Relaxed surfaces of Ti3N2B2 (R-3m)

Miller indices refer to the conventional cell with roughly a = 3.0 Å, c = 24.3 Å. A slab's termination, or an adsorbate's site, needn't be the most stable one. Unless it was free, the lattice is the bulk crystal's, which may come from another functional.

A (10-17) slab (10 B, 10 N and 15 Ti atoms), relaxed in r2SCAN:
35
Lattice="2.9944 0 0 -1.4972 10.1743 0 0 0 23.6943" pbc="T T F"
B 0 3.195 7.392
N 1.497 10.105 7.645
Ti 1.497 1.461 7.692
N 1.497 7.166 7.656
B 1.497 3.84 7.828
Ti 0 5.664 7.843
Ti 0 8.624 7.805
B 1.497 4.79 9.414
N 1.497 1.5 9.732
Ti 0 3.019 9.719
Ti 0 0.05 9.783
Ti 1.497 7.126 9.849
N 0 8.702 9.76
B 0 5.364 10.084
B 0 6.344 11.52
Ti 1.497 1.542 11.847
N 0 3.022 11.829
Ti 1.497 4.559 11.781
N 0 0.062 11.866
Ti 0.001 8.7 11.913
B 1.497 6.914 12.174
B 1.497 7.895 13.611
Ti 0 6.133 13.845
Ti 0 3.035 13.912
N 1.497 4.557 13.934
Ti 0 0.065 13.975
N 1.497 1.584 13.962
B 0 8.469 14.28
Ti 1.497 4.635 15.889
Ti 1.497 7.595 15.852
B 0 9.419 15.866
Ti 1.497 1.623 16.002
N 0 3.154 16.049
N 0 6.092 16.039
B 1.497 10.064 16.303

A (1 0 -1 10) slab (24 B, 24 N and 36 Ti atoms), relaxed in r2SCAN:
84
Lattice="5.9888 0 0 0 11.9006 0 0 0 25.3942" pbc="T T F"
Ti 0 11.48 7.453
N 1.411 10.296 7.601
N 4.578 10.296 7.601
B 0 6.466 8.049
B 2.994 6.474 8.04
Ti 2.994 8.994 8.029
Ti 0 8.846 8.085
B 1.504 7.172 8.367
B 4.484 7.172 8.367
Ti 1.496 4.825 8.637
Ti 4.493 4.825 8.637
N 0 3.349 8.831
N 2.994 3.333 8.818
Ti 1.535 1.951 9.245
Ti 4.454 1.951 9.245
N 0 0.438 9.259
N 2.994 0.49 9.409
Ti 1.54 10.849 9.702
Ti 4.449 10.849 9.702
B 1.502 8.407 9.755
B 4.486 8.407 9.755
Ti 2.994 6.724 10.347
B 0 9.107 10.29
B 2.994 9.115 10.28
Ti 0 6.724 10.358
N 1.496 5.237 10.635
N 4.493 5.237 10.635
Ti 0 3.802 10.938
Ti 2.994 3.82 10.941
N 1.494 2.315 11.167
N 4.495 2.315 11.167
Ti 0 0.783 11.501
Ti 2.994 0.803 11.546
B 0 10.331 11.52
B 2.994 10.329 11.525
Ti 1.5 8.612 12.108
Ti 4.489 8.612 12.108
B 1.495 10.999 12.072
B 4.494 10.999 12.072
N 0 7.11 12.417
N 2.994 7.108 12.41
Ti 1.499 5.651 12.697
Ti 4.49 5.651 12.697
N 0 4.192 12.978
N 2.994 4.194 12.984
B 1.495 0.303 13.322
B 4.494 0.303 13.322
Ti 1.5 2.689 13.286
Ti 4.489 2.689 13.286
Ti 2.994 10.499 13.848
B 0 0.971 13.875
B 2.994 0.972 13.869
Ti 0 10.519 13.893
N 1.494 8.987 14.227
N 4.495 8.987 14.227
Ti 0 7.5 14.456
Ti 2.994 7.481 14.453
N 1.496 6.065 14.759
N 4.493 6.065 14.759
Ti 0 4.577 15.036
Ti 2.994 4.578 15.047
B 0 2.195 15.105
B 2.994 2.187 15.114
B 1.502 2.895 15.639
B 4.486 2.895 15.639
Ti 1.54 0.453 15.693
Ti 4.449 0.453 15.693
N 2.994 10.812 15.985
Ti 1.535 9.351 16.149
Ti 4.454 9.351 16.149
N 0 10.864 16.135
N 0 7.953 16.564
N 2.994 7.969 16.576
Ti 1.496 6.476 16.757
Ti 4.493 6.476 16.757
B 1.504 4.129 17.028
B 4.484 4.129 17.028
Ti 0 2.456 17.309
B 0 4.835 17.346
Ti 2.994 2.308 17.365
B 2.994 4.828 17.354
N 1.411 1.005 17.793
N 4.578 1.005 17.793
Ti 0 11.722 17.942
